Relaxed point defects in Li2GeSe3 (Cc)

Each is one defect in a periodic cell, named by the atoms that it adds and removes. Nearby atoms may have rearranged, and its site needn't be the most stable one. Unless it was free, the lattice is the bulk crystal's, which may come from another functional.

Se in place of one Li atom (Ge8Li15Se25, charge -2, atomic moments summing to 0.6 μB), loosely relaxed in r2SCAN+rVV10:
48
Lattice="3.8138 7.0453 -6.397 3.8138 -7.0453 -6.397 -8.5451 0 -6.3774" pbc="T T T"
Se -0.403 1.059 -16.522
Ge 1.024 -0.581 -15.783
Li -2.556 -0.061 -15.798
Se -2.469 -0.855 -13.41
Se 1.278 -0.484 -13.33
Se -0.973 2.744 -13.349
Se 5.539 -0.778 -13.238
Se -1.047 -4.293 -12.967
Li 1.277 -3.114 -12.907
Ge -0.805 0.593 -12.608
Li -4.659 -6.543 -12.537
Li 3.541 0.51 -12.455
Li -2.88 3.984 -12.342
Li -3.081 -2.925 -12.084
Se 1.558 -3.065 -10.357
Se -4.258 0.96 -10.395
Se 1.437 4.099 -10.437
Se -0.439 0.635 -10.193
Se 5.366 -2.863 -10.144
Se -4.819 -2.772 -10.042
Se 3.625 0.642 -9.992
Se -2.976 4.178 -9.851
Se -2.326 -2.57 -9.706
Li -0.432 -4.308 -9.648
Li -0.662 3.144 -9.613
Ge 3.399 -4.129 -9.46
Li 1.603 -0.74 -9.494
Li -6.136 -0.478 -9.484
Ge 3.213 2.894 -9.476
Ge -2.538 -0.245 -9.308
Li -4.988 2.932 -9.052
Se -0.358 -4.331 -7.158
Se -0.299 2.887 -7.087
Se 3.456 -3.967 -7.025
Se -6.455 -0.746 -6.974
Se 1.445 -0.7 -7.037
Se 3.461 2.865 -6.903
Se -2.605 -0.423 -6.779
Li -2.545 -3.113 -6.638
Ge 1.312 -2.932 -6.408
Li 3.801 0.216 -6.433
Ge 1.497 4.047 -6.195
Ge -4.711 0.483 -6.089
Li -0.383 0.661 -5.994
Se 1.151 -2.689 -4.005
Se -4.398 0.242 -3.701
Se -0.041 0.683 -3.555
Li -2.059 -0.745 -2.948

Li in place of one Se atom (Ge8Li17Se23, charge +1), loosely relaxed in r2SCAN+rVV10:
48
Lattice="3.8138 7.0453 -6.397 3.8138 -7.0453 -6.397 -8.5451 0 -6.3774" pbc="T T T"
Ge 0.707 -0.507 -15.987
Li -0.555 2.139 -15.768
Se -2.517 -0.616 -13.79
Se 1.242 -0.571 -13.458
Se -0.781 -4.306 -13.255
Se -0.625 2.739 -13.301
Li 1.527 -3.178 -13.026
Se 5.392 -0.811 -12.859
Ge -0.77 0.464 -12.732
Li -2.671 -2.796 -12.572
Li 3.257 0.49 -12.338
Li -2.617 4.038 -12.317
Se 1.803 -2.715 -10.369
Se -0.801 -6.567 -10.254
Se -4.619 0.414 -10.347
Se -0.712 0.527 -10.262
Se 1.923 4.391 -10.249
Se -2.675 -2.871 -10.062
Li 5.386 -0.615 -10.081
Se 3.177 0.673 -9.859
Se -2.638 4.218 -9.885
Li -0.329 -3.997 -9.742
Ge -2.716 -0.588 -9.565
Li -0.296 3.241 -9.612
Ge 3.423 -4.071 -9.459
Ge 3.466 2.909 -9.372
Li -4.53 2.701 -9.332
Li 1.253 -0.684 -9.005
Li 1.192 6.498 -8.973
Li -4.816 -2.159 -8.514
Se -0.104 -4.429 -7.166
Se -6.495 -0.78 -7.085
Se -2.703 -0.625 -7.085
Se -0.078 2.641 -7.144
Se 3.708 -4.008 -7.01
Se 3.73 2.992 -6.949
Li 3.806 0.323 -6.584
Se 1.463 -0.872 -6.521
Li -2.164 -3.231 -6.326
Ge 1.573 -3.167 -6.216
Ge -4.741 0.524 -6.247
Ge 1.603 3.908 -6.194
Li -0.617 0.477 -5.958
Se 1.894 -3.479 -3.782
Se 1.784 3.799 -3.772
Li 1.613 -0.669 -3.622
Se -0.596 0.693 -3.468
Li -0.149 0.421 -0.853

Li in place of one Se atom (Ge8Li17Se23, charge +3), loosely relaxed in r2SCAN+rVV10:
48
Lattice="3.8138 7.0453 -6.397 3.8138 -7.0453 -6.397 -8.5451 0 -6.3774" pbc="T T T"
Se -0.657 0.449 -16.848
Ge 1.146 -0.636 -15.932
Se -2.572 -0.772 -13.694
Se 1.356 -0.637 -13.443
Se -0.919 -4.159 -13.174
Se 5.353 -0.862 -13.007
Li 1.525 -3.394 -12.743
Ge -0.769 -0.28 -12.536
Li -1.379 4.413 -12.34
Li -2.798 -2.868 -12.17
Li 3.384 0.455 -12.119
Li -4.219 5.309 -11.944
Se -4.512 0.61 -10.461
Se 1.748 4.234 -10.409
Se 1.795 -2.761 -10.311
Se -0.692 0.448 -10.31
Se -0.669 -6.529 -10.22
Se -2.588 4.154 -10.167
Li 5.613 -0.587 -10.128
Se -2.607 -2.853 -9.65
Se 3.45 0.684 -9.661
Li -4.65 -4.275 -9.627
Li -0.268 -3.947 -9.507
Li -0.294 3.174 -9.457
Ge 3.479 -4.03 -9.392
Ge -2.846 -0.553 -9.434
Ge 3.454 2.993 -9.414
Li -4.564 2.776 -9.258
Li 1.392 -0.617 -9.121
Se -6.32 -0.817 -7.199
Li 3.778 -6.476 -7.068
Se -0.042 -4.55 -7.06
Se -0.134 2.565 -7.098
Se 3.72 -3.878 -6.954
Se -2.618 -0.256 -7.024
Se 3.701 3.103 -6.976
Se 1.276 -0.878 -6.683
Li 3.644 0.386 -6.707
Li -1.506 -2.588 -6.562
Ge -4.748 0.641 -6.27
Ge 1.553 -3.123 -6.202
Ge 1.53 3.889 -6.211
Li -0.506 0.545 -5.741
Se 1.74 -3.084 -3.759
Se 1.799 3.853 -3.789
Li 1.868 -0.458 -3.406
Se -0.415 0.722 -3.315
Li -2.416 -0.669 -2.712

Li in place of one Se atom (Ge8Li17Se23, charge -1), loosely relaxed in r2SCAN+rVV10:
48
Lattice="3.8138 7.0453 -6.397 3.8138 -7.0453 -6.397 -8.5451 0 -6.3774" pbc="T T T"
Li -0.901 -0.008 -17.954
Ge 0.755 -0.469 -15.943
Se -2.586 -0.717 -13.567
Se 1.214 -0.522 -13.472
Se -0.727 2.729 -13.382
Se -0.856 -4.171 -13.214
Li 1.523 -3.159 -13.066
Se 5.502 -0.711 -12.961
Li -4.68 0.41 -12.746
Ge -0.815 0.516 -12.697
Li 3.332 0.547 -12.426
Li -2.604 4.109 -12.402
Li -2.821 -2.908 -12.28
Se -4.851 -4.482 -12.118
Se 1.839 -2.598 -10.652
Se 1.627 4.36 -10.312
Se -4.62 0.556 -10.221
Se -0.762 0.615 -10.217
Se -0.798 -6.417 -10.14
Se 3.151 0.83 -9.959
Se -2.576 4.258 -9.922
Se -2.477 -2.754 -9.771
Li -0.128 -3.799 -9.688
Li 5.107 -0.682 -9.687
Li -0.386 3.159 -9.555
Li -4.687 -4.074 -9.537
Ge -2.77 -0.506 -9.37
Ge 3.29 3.06 -9.369
Li -4.553 2.879 -9.311
Ge 3.352 -3.747 -9.17
Li 1.268 -0.716 -9.188
Li 3.664 -6.172 -7.592
Se 0.036 -4.314 -7.096
Se -0.046 2.702 -7.12
Se 3.674 3.029 -6.966
Se -6.598 -0.554 -6.863
Se -2.66 -0.424 -6.927
Se 1.78 -0.989 -6.738
Li -2.226 -3.182 -6.513
Ge 1.621 4.003 -6.164
Ge -4.72 0.675 -6.137
Li -0.238 0.456 -5.964
Ge 1.704 -3.187 -5.933
Se 1.837 3.939 -3.824
Se -0.478 0.909 -3.57
Se 1.523 -2.883 -3.514
Li 1.688 -0.329 -3.097
Li -2.408 -0.453 -2.771

Li in place of one Se atom (Ge8Li17Se23, charge +2, atomic moments summing to 0.6 μB), loosely relaxed in r2SCAN+rVV10:
48
Lattice="3.8138 7.0453 -6.397 3.8138 -7.0453 -6.397 -8.5451 0 -6.3774" pbc="T T T"
Se -0.613 0.487 -16.917
Ge 1.15 -0.628 -15.936
Se -2.556 -0.533 -13.698
Se 1.418 -0.594 -13.537
Se -0.922 -4.08 -13.21
Se 5.452 -0.863 -13.016
Li 1.536 -3.202 -12.784
Li -2.949 -2.716 -12.421
Ge -0.731 -0.853 -12.374
Li 3.431 0.391 -12.188
Li -0.898 4.947 -12
Li -4.171 5.28 -12.001
Se -4.537 0.646 -10.367
Se -0.64 -6.573 -10.317
Se 1.705 -2.782 -10.28
Se -0.717 0.471 -10.266
Se -2.574 4.179 -10.256
Se 1.698 4.203 -10.324
Se 5.551 -3.159 -10.187
Se -2.671 -2.817 -9.888
Li 5.696 -0.55 -9.933
Se 3.385 0.611 -9.714
Li -0.382 -3.97 -9.52
Ge -2.782 -0.529 -9.479
Li -0.376 3.033 -9.498
Li -4.641 -4.323 -9.43
Ge 3.422 -4.046 -9.415
Ge 3.415 2.902 -9.396
Li -4.552 2.869 -9.304
Li 1.29 -0.613 -9.061
Se -6.277 -0.853 -7.241
Se -0.183 2.618 -7.083
Se -0.147 -4.522 -7.045
Se 3.663 -3.989 -6.976
Se -2.647 -0.299 -7.031
Se 3.672 3.036 -6.965
Se 1.33 -0.912 -6.604
Li 3.711 0.351 -6.55
Li -1.49 -2.553 -6.379
Ge -4.772 0.706 -6.362
Ge 1.527 -3.183 -6.191
Ge 1.527 3.892 -6.218
Li -0.525 0.55 -5.814
Se 1.709 -3.182 -3.746
Li 1.861 -0.524 -3.472
Se -0.417 0.707 -3.381
Li -2.41 -0.659 -2.701
Li 0.026 0.494 -0.736

Li in place of one Ge atom (Ge7Li17Se24, charge -3), loosely relaxed in r2SCAN+rVV10:
48
Lattice="3.8138 7.0453 -6.397 3.8138 -7.0453 -6.397 -8.5451 0 -6.3774" pbc="T T T"
Se -0.634 0.767 -16.649
Ge 1.138 -0.509 -15.829
Se -2.667 -0.498 -13.552
Se 1.184 -0.482 -13.348
Se 5.477 -0.739 -13.039
Se -0.786 2.855 -13.038
Se -0.851 -4.203 -12.884
Li 1.29 -3.086 -12.86
Li -4.464 -6.808 -12.767
Li -2.721 -2.771 -12.56
Ge -0.849 0.582 -12.608
Li 3.382 0.645 -12.599
Li -4.709 0.396 -12.523
Li -2.923 4.057 -12.379
Li -0.639 -4.075 -10.326
Se 1.694 -2.766 -10.32
Se 1.675 4.237 -10.293
Se 5.504 -3.114 -10.194
Se -0.682 0.461 -10.187
Se -2.912 -2.737 -10.079
Se -4.467 0.832 -10.135
Se 3.475 0.77 -10.104
Se -0.641 -6.677 -10.047
Se -2.861 4.256 -9.892
Li 5.756 -0.415 -9.744
Li -0.551 3.124 -9.727
Ge 3.369 -4.082 -9.469
Li -6.683 -0.296 -9.484
Ge 3.421 2.993 -9.458
Ge -2.778 -0.561 -9.315
Li 1.527 -0.562 -9.229
Li -4.783 -4.043 -9.108
Li -4.691 2.952 -8.846
Se -0.158 -4.214 -7.308
Se -6.425 -1.035 -7.246
Se -0.292 2.893 -7.136
Se 3.652 -4.058 -7.032
Se -2.405 -0.548 -7.032
Se 3.506 2.879 -7.001
Se 1.712 -0.751 -6.776
Li -2.254 -3.031 -6.512
Ge 1.54 -3.031 -6.287
Li -4.683 0.398 -6.277
Li -0.346 0.577 -6.185
Ge 1.5 4.035 -6.247
Se 1.647 -2.934 -3.802
Se -0.44 0.733 -3.675
Li -2.358 -0.605 -2.715

Li in place of one Ge atom (Ge7Li17Se24, charge -2, atomic moments summing to 0.6 μB), loosely relaxed in r2SCAN+rVV10:
48
Lattice="3.8138 7.0453 -6.397 3.8138 -7.0453 -6.397 -8.5451 0 -6.3774" pbc="T T T"
Se -0.626 0.713 -16.728
Ge 1.134 -0.522 -15.828
Se -2.666 -0.487 -13.57
Se 1.18 -0.493 -13.356
Se 5.413 -0.748 -13.051
Se -0.765 2.87 -13.086
Li -4.626 -6.727 -12.863
Se -0.887 -4.213 -12.925
Li 1.317 -3.107 -12.846
Li -2.755 -2.748 -12.587
Ge -0.845 0.595 -12.645
Li 3.36 0.639 -12.569
Li -4.701 0.421 -12.538
Li -2.905 4.059 -12.366
Li -0.64 -4.078 -10.3
Se 1.665 -2.77 -10.321
Se 1.679 4.24 -10.302
Se 5.478 -3.088 -10.189
Se -0.696 0.483 -10.228
Se -2.877 -2.738 -10.103
Se 3.446 0.736 -10.071
Se -4.476 0.79 -10.12
Se -0.643 -6.668 -10.001
Se -2.843 4.242 -9.886
Li 5.739 -0.407 -9.776
Li -0.536 3.127 -9.723
Ge 3.356 -4.071 -9.467
Ge 3.406 2.967 -9.477
Ge -2.745 -0.563 -9.326
Li -4.715 -4.127 -9.168
Li 1.48 -0.572 -9.209
Li -4.741 2.965 -8.916
Se -0.136 -4.208 -7.255
Se -6.406 -0.898 -7.102
Se -2.331 -0.575 -7.05
Se -0.281 2.866 -7.137
Se 3.63 -4.022 -7.024
Se 3.52 2.909 -7.013
Se 1.716 -0.734 -6.748
Li -2.234 -3.049 -6.488
Ge 1.534 -2.999 -6.267
Li -4.493 0.389 -6.195
Ge 1.492 4.03 -6.245
Li -0.338 0.587 -6.142
Se 1.677 -3.003 -3.778
Se -0.439 0.732 -3.63
Li 1.839 -0.319 -3.11
Li -2.372 -0.617 -2.722

Ge in place of one Se atom (Ge9Li16Se23, charge -2), loosely relaxed in r2SCAN+rVV10:
48
Lattice="3.8138 7.0453 -6.397 3.8138 -7.0453 -6.397 -8.5451 0 -6.3774" pbc="T T T"
Se -0.45 0.816 -16.655
Li -2.652 -0.336 -16.2
Ge 1.258 -0.593 -15.872
Se -2.462 -0.781 -13.619
Se -0.98 -4.373 -13.258
Se 1.302 -0.551 -13.342
Se -0.788 2.76 -13.128
Li 1.286 -3.183 -12.959
Se 5.513 -0.64 -12.884
Li -4.485 -6.692 -12.692
Ge -0.769 0.479 -12.685
Li -2.852 -2.961 -12.461
Li -2.824 4.055 -12.354
Li 3.389 0.52 -12.208
Se -4.426 0.616 -10.555
Se 1.554 -3.025 -10.323
Se 0.856 5.188 -10.322
Se 5.466 -2.978 -10.155
Se -0.606 0.53 -10.24
Se -2.614 -2.822 -10.012
Se -2.991 4.182 -9.891
Li -0.658 3.266 -9.771
Li -6.479 -0.518 -9.693
Se 3.548 0.566 -9.73
Ge -2.692 -0.548 -9.566
Ge 3.087 2.943 -9.566
Ge 3.417 -4.071 -9.469
Li -0.454 -4.093 -9.307
Li 1.494 -0.747 -9.333
Li -4.884 2.702 -9.296
Li -4.668 -4.019 -9.203
Se -6.328 -0.876 -7.227
Se -2.529 -0.402 -7.177
Se -0.203 2.94 -7.195
Se 3.466 -4.07 -7.014
Se 3.566 3.053 -6.975
Li 3.833 0.391 -6.855
Se -0.471 -4.193 -6.786
Se 1.501 -0.79 -6.841
Li -2.537 -2.793 -6.22
Ge -4.665 0.428 -6.195
Li -0.417 0.681 -6.154
Ge 1.563 4.085 -6.218
Ge 1.412 -2.994 -6.149
Se 1.643 -3.056 -3.788
Ge -4.165 0.262 -3.782
Se -0.122 0.772 -3.691
Li -1.884 -0.311 -2.464

Ge in place of one Li atom (Ge9Li15Se24, charge +3), loosely relaxed in r2SCAN+rVV10:
48
Lattice="3.8138 7.0453 -6.397 3.8138 -7.0453 -6.397 -8.5451 0 -6.3774" pbc="T T T"
Se -0.601 0.815 -16.834
Ge 1.162 -0.514 -15.815
Se -2.592 -0.702 -13.755
Se 1.25 -0.479 -13.396
Se -0.778 2.814 -13.277
Se -0.734 -4.214 -13.014
Se 5.369 -0.783 -12.912
Li 1.578 -3.158 -12.745
Ge -0.894 0.412 -12.747
Li -2.789 -2.882 -12.596
Li -2.834 4.24 -12.453
Li 3.341 0.56 -12.274
Se -4.56 0.806 -10.381
Se 1.708 -2.651 -10.259
Se -0.791 0.49 -10.311
Se 1.9 4.311 -10.26
Se -0.614 -6.592 -10.201
Se 5.523 -3.135 -10.138
Se -2.83 -2.803 -10.05
Li 5.614 -0.478 -10.065
Se -2.757 4.311 -9.994
Se 3.315 0.637 -9.805
Li -0.34 -4.014 -9.704
Ge 3.377 -4.01 -9.453
Li -0.374 3.335 -9.516
Ge -2.903 -0.419 -9.447
Ge -4.658 -4.173 -9.27
Ge 3.403 2.858 -9.288
Li -4.666 2.945 -9.085
Li 1.27 -0.551 -8.973
Li 1.396 6.409 -8.984
Se -6.414 -0.66 -7.176
Se -0.162 -4.367 -7.128
Se -2.63 -0.501 -7.051
Se -0.146 2.704 -7.108
Se 3.643 -3.988 -7.015
Se 3.645 2.997 -6.9
Li 3.787 0.346 -6.582
Se 1.481 -0.791 -6.495
Li -2.164 -3.076 -6.359
Ge 1.548 -3.072 -6.316
Ge -4.697 0.559 -6.259
Ge 1.535 3.967 -6.158
Li -0.553 0.561 -5.921
Se 1.813 -3.131 -3.708
Se -0.535 0.756 -3.461
Li 1.827 -0.289 -3.364
Li -0.125 0.457 -0.742

Ge in place of one Li atom (Ge9Li15Se24, charge +1), loosely relaxed in r2SCAN+rVV10:
48
Lattice="3.8138 7.0453 -6.397 3.8138 -7.0453 -6.397 -8.5451 0 -6.3774" pbc="T T T"
Se -0.718 0.654 -16.738
Ge 1.059 -0.57 -15.821
Se -2.51 -0.709 -13.485
Se 1.251 -0.424 -13.397
Se -0.85 -4.292 -13.232
Se 5.395 -0.911 -13.232
Se -0.757 2.845 -13.169
Li 1.468 -3.106 -13.007
Ge -0.843 0.608 -12.626
Li -2.571 -2.845 -12.273
Li 3.466 0.497 -12.342
Li -2.79 4.038 -12.329
Se 1.736 -2.645 -10.449
Se -4.569 0.569 -10.377
Se 1.77 4.181 -10.401
Se -0.731 -6.521 -10.217
Se 5.593 -3.041 -10.227
Se -0.729 0.555 -10.173
Se 3.423 0.654 -9.885
Se -2.663 4.213 -9.856
Se -2.6 -2.832 -9.844
Li -0.293 -3.881 -9.635
Li 5.7 -0.456 -9.599
Li -0.359 3.122 -9.59
Ge -2.786 -0.557 -9.466
Ge 3.467 2.929 -9.463
Ge 3.432 -3.833 -9.447
Li -4.648 -4.145 -9.251
Li -4.68 2.793 -9.298
Li 1.358 -0.55 -9.106
Se 0.016 -4.429 -7.175
Se 3.71 -3.264 -7.117
Se -6.549 -0.761 -7.105
Se -0.189 2.664 -7.091
Se -2.742 -0.552 -6.991
Se 3.653 2.924 -7.008
Ge 3.711 -6.409 -6.623
Li -2.196 -3.26 -6.588
Se 1.188 -0.64 -6.611
Li 3.693 0.232 -6.599
Ge 1.47 -2.902 -6.24
Ge -4.76 0.538 -6.249
Ge 1.571 3.873 -6.244
Li -0.764 0.625 -5.741
Se 1.738 -3.089 -3.808
Li 1.772 -0.459 -3.396
Se -0.439 0.888 -3.237
Li -2.431 -0.674 -2.898

Ge in place of one Li atom (Ge9Li15Se24, charge +2, atomic moments summing to 0.7 μB), relaxed in r2SCAN+rVV10:
48
Lattice="3.8138 7.0453 -6.397 3.8138 -7.0453 -6.397 -8.5451 0 -6.3774" pbc="T T T"
Se -0.58 0.802 -16.784
Ge 1.135 -0.554 -15.821
Se -2.556 -0.685 -13.7
Se 1.266 -0.528 -13.39
Se -0.772 -4.262 -13.081
Se -0.69 2.76 -13.145
Se 5.37 -0.753 -12.92
Li 1.523 -3.173 -12.761
Ge -0.844 0.417 -12.677
Li -2.79 -2.877 -12.578
Li -2.779 4.152 -12.458
Li 3.339 0.586 -12.313
Se -4.508 0.734 -10.386
Se 1.714 -2.705 -10.284
Se -0.641 -6.598 -10.208
Se -0.713 0.512 -10.237
Se 1.687 4.308 -10.236
Se 5.526 -3.096 -10.136
Se -2.638 -2.772 -10.068
Li 5.658 -0.414 -10.009
Se -2.777 4.268 -9.999
Se 3.343 0.704 -9.85
Li -0.335 -4.017 -9.686
Ge -2.807 -0.461 -9.454
Li -0.468 3.199 -9.514
Ge 3.398 -4.011 -9.421
Ge 3.329 2.946 -9.361
Ge -4.629 -4.079 -9.23
Li 1.352 -0.57 -9.073
Li -4.688 2.884 -9.145
Se -0.219 -4.327 -7.15
Se -6.395 -0.734 -7.187
Se -0.175 2.726 -7.064
Se 3.591 -3.949 -6.982
Se -2.613 -0.51 -7.037
Se 3.621 3.027 -6.953
Se 1.46 -0.729 -6.614
Li 3.802 0.372 -6.591
Li -2.208 -3.076 -6.326
Ge 1.465 -3.01 -6.302
Ge -4.7 0.518 -6.269
Ge 1.529 3.996 -6.166
Li -0.547 0.57 -5.891
Se 1.61 -3.045 -3.808
Li 1.857 -0.355 -3.394
Se -0.477 0.75 -3.422
Li -2.426 -0.595 -2.598
Li -0.072 0.463 -0.667
